Relaxed surfaces of RhPt6Al20Li9 (C2/m)

Miller indices refer to the conventional cell with roughly a = 13.7 Å, b = 6.1 Å, c = 13.0 Å, beta = 108.4°. A slab's termination, or an adsorbate's site, needn't be the most stable one. Unless it was free, the lattice is the bulk crystal's, which may come from another functional.

A (100) slab (40 Al, 18 Li, 12 Pt and 2 Rh atoms), relaxed in r2SCAN+rVV10:
72
Lattice="6.0971 0 0 0 12.8766 0 0 0 25.3184" pbc="T T F"
Li 0 6.553 5.978
Li 0 10.635 6.041
Li 0 2.154 6.301
Al 3.049 2.173 7.094
Al 1.423 4.453 7.314
Al 4.674 4.453 7.314
Al 1.52 8.567 7.334
Al 4.577 8.567 7.334
Al 1.452 12.771 7.325
Al 4.645 12.771 7.325
Pt 3.049 10.709 7.427
Pt 3.049 6.459 7.466
Al 1.363 10.74 9.226
Al 4.734 10.74 9.226
Al 1.438 2.116 9.365
Al 4.659 2.116 9.365
Li 3.049 4.273 9.38
Al 1.445 6.458 9.367
Al 4.652 6.458 9.367
Rh 0 0.008 9.535
Li 3.049 8.632 9.498
Li 3.049 12.843 9.476
Pt 0 4.28 9.558
Pt 0 8.589 9.594
Al 1.609 4.284 11.546
Al 4.488 4.284 11.546
Li 0 6.351 11.536
Pt 3.049 6.432 11.549
Li 0 10.727 11.504
Al 3.049 10.737 11.533
Al 1.47 0.077 11.588
Al 4.628 0.077 11.588
Pt 3.049 2.139 11.564
Li 0 2.231 11.578
Al 1.503 8.509 11.634
Al 4.594 8.509 11.634
Al 1.579 2.049 13.731
Al 4.518 2.049 13.731
Al 1.546 6.494 13.684
Al 4.551 6.494 13.684
Li 3.049 12.772 13.74
Al 0 4.266 13.785
Li 3.049 4.276 13.814
Pt 0 8.571 13.769
Li 3.049 8.652 13.782
Al 1.44 10.719 13.772
Al 4.658 10.719 13.772
Pt 0 12.864 13.754
Pt 3.049 6.414 15.725
Rh 3.049 2.118 15.784
Li 0 2.159 15.842
Li 0 6.371 15.821
Pt 3.049 10.723 15.76
Li 0 10.73 15.938
Al 1.611 0.01 15.953
Al 4.486 0.01 15.953
Al 1.604 8.545 15.951
Al 4.493 8.545 15.951
Al 1.685 4.263 16.092
Al 4.412 4.263 16.092
Pt 0 4.293 17.892
Pt 0 8.543 17.853
Al 1.596 2.231 17.994
Al 4.501 2.231 17.994
Al 1.528 6.436 17.984
Al 4.569 6.436 17.984
Al 1.626 10.55 18.004
Al 4.471 10.55 18.004
Al 0 12.83 18.225
Li 3.049 12.848 19.017
Li 3.049 4.368 19.277
Li 3.049 8.45 19.34

A (223) slab (100 Al, 45 Li, 30 Pt and 5 Rh atoms), relaxed in r2SCAN+rVV10:
180
Lattice="7.4359 0 0 0.1354 31.5877 0 0 0 23.1814" pbc="T T F"
Li 2.595 29.787 6.034
Li 4.906 1.739 6.128
Li 0.125 5.226 6.088
Li 2.492 8.833 6.067
Li 5.137 12.281 6.095
Li 7.48 15.876 6.242
Li 7.51 26.335 6.412
Li 2.557 19.278 6.674
Li 5.065 22.87 6.744
Al 2.502 3.507 7.076
Al 0.105 10.535 7.077
Al 0.258 23.605 7.131
Al 4.87 25.631 7.13
Al 2.703 16.533 7.177
Al 7.379 18.526 7.176
Al 2.445 0.747 7.278
Al 7.342 2.596 7.271
Al 5.09 4.464 7.272
Al 2.579 6.274 7.273
Al 0.035 7.786 7.273
Al 4.95 9.581 7.28
Al 2.721 11.455 7.308
Al 0.096 13.289 7.32
Al 7.513 29.01 7.294
Al 5.043 30.707 7.297
Pt 7.386 0.01 7.448
Rh 5.024 7.022 7.433
Al 5.048 14.872 7.367
Al 5.094 20.138 7.403
Al 2.523 21.99 7.389
Al 2.555 27.283 7.357
Pt 2.582 14.011 7.476
Pt 5.051 17.514 7.461
Pt 0.09 21.071 7.467
Pt 2.562 24.627 7.463
Pt 5.044 28.145 7.461
Al 6.006 0.993 9.224
Al 6.381 6.059 9.197
Al 3.685 7.98 9.22
Al 6.263 24.585 9.343
Al 1.457 30.62 9.257
Li 1.186 1.71 9.443
Al 3.723 2.649 9.443
Al 1.271 4.4 9.43
Li 3.811 5.331 9.432
Li 6.25 8.717 9.424
Al 1.354 9.625 9.399
Al 6.249 11.42 9.371
Li 1.351 12.244 9.415
Al 3.878 13.128 9.409
Al 1.291 14.876 9.409
Al 6.279 16.579 9.392
Al 1.339 17.558 9.405
Al 3.845 18.513 9.405
Al 1.405 20.249 9.409
Al 6.195 21.886 9.404
Al 3.764 23.623 9.402
Al 1.334 25.54 9.405
Al 6.335 27.275 9.388
Al 3.764 29.021 9.413
Pt 3.668 0.034 9.535
Pt 6.226 3.515 9.515
Pt 1.308 7.031 9.523
Pt 3.811 10.54 9.535
Li 3.735 15.828 9.479
Li 6.401 19.229 9.504
Rh 3.799 21.063 9.487
Li 1.217 22.887 9.467
Li 3.842 26.343 9.463
Li 6.317 29.936 9.466
Pt 6.31 14.013 9.576
Pt 1.321 28.091 9.568
Al 5.011 14.952 11.547
Al 5.06 20.173 11.484
Al 2.53 21.959 11.493
Al 7.406 0.026 11.584
Al 2.524 0.995 11.607
Li 5.065 1.695 11.609
Al 0.085 2.747 11.599
Rh 2.5 3.52 11.591
Al 4.914 4.293 11.582
Li 7.37 5.344 11.573
Al 2.476 6.044 11.575
Al 5.03 7.014 11.598
Al 0.15 7.975 11.586
Li 2.665 8.741 11.569
Al 5.109 9.717 11.569
Pt 0.104 10.548 11.592
Al 2.553 11.434 11.582
Li 5.076 12.321 11.593
Al 0.169 13.127 11.571
Pt 2.578 14.062 11.602
Li 0.1 15.794 11.595
Pt 5.064 17.548 11.586
Li 2.567 19.314 11.591
Pt 7.507 21.08 11.596
Li 5.035 22.833 11.586
Al 0.124 23.675 11.634
Pt 2.557 24.565 11.579
Al 4.966 25.501 11.61
Li 7.495 26.306 11.588
Al 2.582 27.193 11.6
Pt 5.031 28.079 11.589
Al 7.461 28.91 11.612
Li 2.47 29.887 11.612
Al 4.985 30.652 11.596
Al 2.605 16.668 11.689
Al 7.511 18.455 11.698
Pt 1.331 7.006 13.646
Pt 3.814 10.537 13.613
Pt 6.261 24.615 13.605
Pt 1.323 28.088 13.647
Pt 3.692 0.009 13.658
Li 1.188 1.709 13.75
Pt 6.21 3.525 13.666
Al 1.276 4.391 13.738
Li 3.814 5.33 13.738
Li 6.253 8.692 13.716
Li 1.293 12.285 13.719
Li 3.918 15.741 13.714
Rh 1.336 17.565 13.694
Li 6.17 19.398 13.678
Li 1.4 22.8 13.703
Al 3.728 2.64 13.751
Al 1.371 9.607 13.768
Al 6.236 11.353 13.794
Al 3.801 13.088 13.776
Al 6.307 14.042 13.838
Al 1.371 15.005 13.78
Al 6.376 16.741 13.777
Al 3.73 18.378 13.773
Al 1.29 20.115 13.777
Al 3.796 21.07 13.776
Al 6.292 22.049 13.79
Al 3.844 23.751 13.772
Al 1.257 25.499 13.772
Li 3.784 26.383 13.766
Al 6.321 27.208 13.811
Al 3.78 29.002 13.783
Li 6.321 29.911 13.758
Al 3.678 8.007 13.924
Al 6.054 0.981 13.984
Al 6.429 6.046 13.957
Al 1.449 30.647 13.961
Rh 7.411 0.018 15.748
Pt 5.049 7.029 15.733
Pt 0.09 10.482 15.721
Pt 2.572 14 15.718
Pt 5.045 17.557 15.714
Pt 7.52 21.114 15.72
Pt 2.553 24.617 15.705
Al 2.58 11.344 15.825
Al 2.611 16.637 15.793
Al 7.477 18.489 15.778
Al 7.522 23.755 15.814
Al 2.42 0.766 15.908
Al 7.345 2.576 15.909
Al 5.093 4.444 15.91
Al 2.555 6.293 15.903
Al 0.092 7.921 15.885
Al 5.057 9.617 15.888
Al 5.039 25.338 15.861
Al 2.413 27.172 15.874
Al 0.185 29.046 15.901
Al 5.1 30.841 15.908
Al 5.192 20.102 16.006
Al 2.431 22.095 16.004
Al 2.498 3.533 16.106
Al 0.265 12.996 16.052
Al 4.877 15.022 16.05
Al 5.03 28.093 16.104
Li 0.07 15.758 16.438
Li 2.578 19.349 16.507
Li 5.061 12.293 16.769
Li 5.091 22.751 16.939
Li 4.875 1.814 17.093
Li 0.094 5.301 17.053
Li 2.54 8.84 17.147
Li 7.434 26.346 17.086
Li 2.643 29.794 17.115

A (42-3) slab (100 Al, 45 Li, 30 Pt and 5 Rh atoms), relaxed in r2SCAN+rVV10:
180
Lattice="12.8975 0 0 -0.0053 18.2399 0 0 0 23.1559" pbc="T T F"
Li 2.925 17.362 5.944
Li 7.145 11.166 6.04
Li 9.98 1.188 6.113
Li 8.608 15.342 6.053
Li 4.34 3.001 6.242
Li 5.809 7.051 6.189
Li 11.466 5.183 6.821
Li 12.875 9 6.824
Li 1.45 13.18 6.784
Al 4.378 12.207 7.045
Al 11.437 14.304 7.038
Al 1.049 6.438 7.149
Al 10.383 7.765 7.07
Al 2.264 10.52 7.248
Al 6.573 13.796 7.245
Al 10.7 16.941 7.239
Al 5.031 0.511 7.334
Al 12.319 2.551 7.325
Al 6.493 4.541 7.25
Al 3.621 5.536 7.265
Al 5.112 9.523 7.325
Al 12.034 11.654 7.25
Al 9.163 12.68 7.293
Al 3.618 14.897 7.276
Al 0.842 15.87 7.266
Al 7.889 17.834 7.308
Al 2.203 1.527 7.354
Al 9.193 3.613 7.374
Rh 1.508 4.004 7.432
Al 7.793 8.715 7.362
Pt 5.788 16.273 7.441
Pt 0.023 0.056 7.46
Pt 7.144 2.051 7.478
Pt 8.516 6.131 7.473
Pt 2.96 8.087 7.461
Pt 9.937 10.227 7.451
Al 11.316 0.665 9.237
Al 12.184 7.136 9.229
Al 7.373 15.724 9.224
Al 0.07 4.516 9.348
Al 11.493 9.743 9.345
Pt 0.748 11.199 9.308
Al 2.87 12.74 9.347
Al 0.045 13.732 9.34
Al 4.173 16.763 9.277
Al 1.598 17.663 9.269
Al 8.644 1.562 9.412
Al 5.684 2.485 9.42
Al 2.877 3.477 9.364
Al 9.972 5.594 9.418
Al 7.141 6.73 9.415
Li 9.333 8.213 9.44
Al 1.513 8.68 9.408
Li 3.696 10.22 9.414
Al 8.511 10.729 9.415
Al 5.811 11.706 9.383
Li 10.658 12.268 9.401
Li 5.103 14.267 9.411
Al 10.016 14.769 9.393
Rh 2.149 15.176 9.419
Li 12.173 16.334 9.383
Li 0.767 1.918 9.511
Pt 10.749 3.152 9.474
Li 7.768 4.114 9.545
Al 5.039 5.086 9.545
Li 2.26 6.067 9.475
Al 4.356 7.69 9.464
Pt 9.363 17.283 9.524
Li 6.421 18.193 9.502
Pt 3.603 1.013 9.62
Pt 6.45 9.197 9.625
Pt 7.882 13.238 9.553
Al 2.207 10.629 11.425
Al 12.165 11.716 11.391
Al 12.227 2.674 11.541
Li 11.523 5.161 11.519
Al 0.829 6.634 11.532
Li -0.003 9.153 11.533
Al 3.534 14.671 11.466
Al 0.72 15.658 11.459
Al 0.008 0.048 11.569
Li 10.14 1.061 11.585
Pt 7.195 2.101 11.604
Li 4.318 3.167 11.6
Al 9.32 3.614 11.568
Pt 1.467 4.115 11.591
Pt 8.564 6.14 11.604
Li 5.768 7.153 11.623
Al 10.701 7.643 11.558
Rh 2.882 8.153 11.578
Al 7.961 8.663 11.598
Al 4.936 9.673 11.624
Pt 10.098 10.167 11.552
Li 7.139 11.145 11.637
Pt 4.298 12.191 11.564
Al 9.342 12.692 11.588
Li 1.447 13.139 11.556
Al 6.435 13.633 11.615
Pt 11.467 14.206 11.552
Li 8.522 15.245 11.571
Al 5.757 16.258 11.587
Al 10.72 16.672 11.583
Li 2.88 17.273 11.578
Al 7.937 17.875 11.573
Al 5.045 0.648 11.697
Al 2.23 1.635 11.69
Al 3.558 5.677 11.73
Al 6.497 4.59 11.765
Pt 12.212 7.109 13.531
Pt 2.161 15.293 13.536
Pt 10.78 3.069 13.603
Al 0.725 11.22 13.611
Li 10.894 12.192 13.611
Li 4.997 14.389 13.645
Pt 9.293 17.264 13.632
Rh 3.616 1.13 13.737
Li 0.662 2.04 13.744
Al 10.151 5.577 13.741
Li 2.068 6.087 13.742
Al 4.251 7.627 13.748
Li 9.329 8.093 13.716
Al 1.409 8.617 13.692
Al 11.521 9.576 13.741
Li 3.505 10.239 13.681
Al 8.69 10.712 13.738
Pt 7.914 13.154 13.682
Al 0.081 13.822 13.736
Al 10.018 14.744 13.744
Li 12.235 16.353 13.654
Al 8.647 1.538 13.763
Al 5.72 2.574 13.816
Al 2.895 3.566 13.809
Li 8.004 4.039 13.755
Al 12.851 4.601 13.773
Pt 5.017 5.108 13.848
Al 7.169 6.564 13.811
Al 5.695 11.791 13.808
Al 2.887 12.829 13.792
Li 6.483 18.213 13.773
Al 11.289 0.582 13.932
Al 6.478 9.171 13.927
Al 7.346 15.642 13.919
Al 4.162 16.883 13.887
Al 1.587 17.784 13.879
Pt 12.874 0.034 15.715
Pt 8.725 6.08 15.705
Pt 2.805 8.22 15.695
Pt 10.146 10.176 15.683
Rh 4.257 12.302 15.724
Pt 11.518 14.255 15.678
Pt 5.742 16.251 15.696
Al 0.653 6.784 15.831
Al 10.87 7.591 15.794
Al 9.469 12.693 15.782
Al 6.343 13.756 15.831
Al 3.562 14.779 15.802
Al 0.734 15.796 15.822
Al 10.768 16.712 15.848
Al 4.922 0.436 15.89
Al 2.146 1.41 15.879
Al 12.09 2.511 15.911
Al 9.499 3.626 15.863
Al 6.628 4.652 15.905
Al 3.501 5.786 15.908
Al 2.143 10.771 15.891
Al 12.169 11.765 15.905
Al 7.957 17.605 15.917
Al 4.716 9.869 16.007
Al 7.225 2.003 16.118
Al 1.387 4.1 16.11
Al 8.279 8.541 16.086
Li 5.788 7.306 16.332
Li 7.196 11.124 16.334
Li 4.314 3.126 16.372
Li 1.425 13.306 16.914
Li 12.853 9.255 16.967
Li 8.682 15.118 17.043
Li 10.054 0.965 17.103
Li 11.518 5.141 17.116
Li 2.834 17.185 17.212
